Relaxed surfaces of AuAl11Ti4 (I4/mmm)

Miller indices refer to the conventional cell with roughly a = 8.0 Å, c = 7.9 Å. A slab's termination, or an adsorbate's site, needn't be the most stable one. Unless it was free, the lattice is the bulk crystal's, which may come from another functional.

A (111) slab (44 Al, 4 Au and 16 Ti atoms), relaxed in RPBE:
64
Lattice="11.3139 0 0 5.5541 9.8568 0 0 0 21.8184" pbc="T T F"
Al 5.779 0.064 7.245
Al 7.14 2.512 7.248
Al 2.893 5.004 7.245
Al 5.693 4.988 7.248
Al 8.54 4.99 7.239
Al 2.887 0.044 7.258
Al 8.634 0.08 7.258
Al 1.456 2.494 7.258
Al 11.383 5 7.256
Al 4.309 7.483 7.258
Al 9.944 7.463 7.256
Au 0.104 0.061 7.368
Ti 4.29 2.507 7.474
Ti 9.934 2.618 7.602
Ti 7.157 7.369 7.602
Ti 12.765 7.459 7.592
Al 4.399 0.894 9.679
Al 10.04 0.901 9.699
Al 2.938 3.393 9.679
Au 5.747 3.358 9.685
Al 8.504 3.365 9.743
Al 11.435 3.386 9.717
Al 7.106 5.756 9.743
Ti 9.91 5.791 9.732
Al 12.781 5.807 9.748
Al 5.713 8.305 9.699
Al 8.563 8.3 9.717
Al 11.334 8.284 9.748
Al 14.201 8.298 9.71
Ti 7.252 0.823 9.841
Ti 4.277 5.914 9.841
Ti 1.581 0.924 9.888
Ti 15.595 9.113 11.93
Ti 12.9 4.123 11.977
Ti 9.925 9.214 11.977
Al 2.976 1.739 12.108
Al 8.613 1.737 12.101
Al 11.463 1.732 12.12
Al 5.843 1.753 12.07
Al 4.395 4.23 12.07
Ti 7.266 4.246 12.087
Al 10.07 4.281 12.075
Al 14.238 6.644 12.139
Al 5.742 6.651 12.101
Al 8.673 6.672 12.075
Au 11.429 6.678 12.133
Al 7.136 9.136 12.12
Al 12.778 9.143 12.139
Ti 4.412 2.578 14.226
Ti 10.019 2.668 14.216
Ti 7.243 7.419 14.216
Ti 12.887 7.53 14.345
Au 0.204 0.119 14.451
Al 2.988 0.1 14.56
Al 5.843 0.116 14.574
Al 8.735 0.136 14.56
Al 1.554 2.554 14.56
Al 7.233 2.574 14.562
Al 2.97 5.033 14.574
Al 5.793 5.037 14.562
Al 8.636 5.047 14.579
Al 11.483 5.049 14.57
Al 4.407 7.543 14.56
Al 10.036 7.525 14.57

A (111) slab with H added as an adsorbate (44 Al, 4 Au, 1 H and 16 Ti atoms), relaxed in RPBE with the first 32 atoms held:
65
Lattice="11.3139 0 0 5.5541 9.8568 0 0 0 21.8184" pbc="T T F"
Al 2.887 0.044 6.008
Al 5.779 0.064 5.995
Al 8.634 0.08 6.008
Al 1.456 2.494 6.008
Al 7.14 2.512 5.998
Al 2.893 5.004 5.995
Al 5.693 4.988 5.998
Al 8.54 4.99 5.989
Al 11.383 5 6.006
Al 4.309 7.483 6.008
Al 9.944 7.463 6.006
Au 0.104 0.061 6.118
Ti 4.29 2.507 6.224
Ti 12.765 7.459 6.342
Ti 9.934 2.618 6.352
Ti 7.157 7.369 6.352
Al 4.399 0.894 8.429
Al 10.04 0.901 8.449
Al 2.938 3.393 8.429
Au 5.747 3.358 8.435
Al 5.713 8.305 8.449
Al 8.504 3.365 8.493
Al 11.435 3.386 8.467
Al 7.106 5.756 8.493
Ti 9.91 5.791 8.482
Al 12.781 5.807 8.498
Al 8.563 8.3 8.467
Al 11.334 8.284 8.498
Al 14.201 8.298 8.46
Ti 7.252 0.823 8.591
Ti 1.581 0.924 8.638
Ti 4.277 5.914 8.591
Ti 12.9 4.126 10.732
Ti 15.588 9.113 10.678
Al 2.978 1.757 10.833
Al 5.838 1.751 10.82
Al 4.399 4.234 10.819
Ti 7.263 4.241 10.839
Al 10.065 4.277 10.823
Al 8.666 6.667 10.821
Au 11.447 6.661 10.849
Ti 9.912 9.211 10.754
Al 8.608 1.734 10.851
Al 11.461 1.737 10.866
Al 14.245 6.645 10.886
Al 5.755 6.661 10.857
Al 7.129 9.14 10.88
Al 12.773 9.136 10.884
Ti 4.401 2.579 12.978
Ti 10.015 2.666 12.965
Ti 7.282 7.434 13
Ti 12.891 7.524 13.092
Au 0.173 0.145 13.201
Al 2.956 0.168 13.248
Al 10.096 7.478 13.226
Al 5.83 0.108 13.312
Al 8.718 0.14 13.315
Al 1.542 2.578 13.316
Al 7.23 2.567 13.315
Al 2.978 5.042 13.333
Al 5.8 5.041 13.31
Al 8.634 5.025 13.33
Al 11.489 5.034 13.33
Al 4.423 7.557 13.307
H 8.561 8.359 14.113

A (111) slab with H added as an adsorbate (44 Al, 4 Au, 1 H and 16 Ti atoms), relaxed in RPBE with the first 32 atoms held:
65
Lattice="11.3139 0 0 5.5541 9.8568 0 0 0 21.8184" pbc="T T F"
Al 2.887 0.044 6.008
Al 5.779 0.064 5.995
Al 8.634 0.08 6.008
Al 1.456 2.494 6.008
Al 7.14 2.512 5.998
Al 2.893 5.004 5.995
Al 5.693 4.988 5.998
Al 8.54 4.99 5.989
Al 11.383 5 6.006
Al 4.309 7.483 6.008
Al 9.944 7.463 6.006
Au 0.104 0.061 6.118
Ti 4.29 2.507 6.224
Ti 12.765 7.459 6.342
Ti 9.934 2.618 6.352
Ti 7.157 7.369 6.352
Al 4.399 0.894 8.429
Al 10.04 0.901 8.449
Al 2.938 3.393 8.429
Au 5.747 3.358 8.435
Al 5.713 8.305 8.449
Al 8.504 3.365 8.493
Al 11.435 3.386 8.467
Al 7.106 5.756 8.493
Ti 9.91 5.791 8.482
Al 12.781 5.807 8.498
Al 8.563 8.3 8.467
Al 11.334 8.284 8.498
Al 14.201 8.298 8.46
Ti 7.252 0.823 8.591
Ti 1.581 0.924 8.638
Ti 4.277 5.914 8.591
Ti 12.894 4.116 10.733
Ti 15.595 9.103 10.693
Ti 9.929 9.213 10.721
Al 5.847 1.748 10.812
Al 8.62 1.731 10.85
Al 4.397 4.223 10.815
Ti 7.27 4.235 10.832
Al 10.067 4.288 10.824
Al 8.65 6.679 10.83
Al 2.981 1.739 10.854
Al 11.461 1.737 10.851
Al 5.74 6.647 10.864
Al 14.215 6.636 10.861
Au 11.416 6.679 10.889
Al 7.138 9.142 10.889
Al 12.78 9.139 10.887
Ti 4.425 2.571 12.967
Ti 10.025 2.674 12.966
Ti 7.21 7.422 13.012
Ti 12.9 7.526 13.092
Au 0.237 0.258 13.213
Al 3.022 0.11 13.302
Al 5.855 0.116 13.323
Al 8.742 0.134 13.309
Al 1.592 2.588 13.32
Al 7.242 2.568 13.311
Al 2.983 5.024 13.335
Al 5.806 4.989 13.293
Al 8.636 5.042 13.33
Al 11.484 5.055 13.321
Al 4.363 7.491 13.254
Al 10.035 7.524 13.315
H 5.812 8.149 14.12
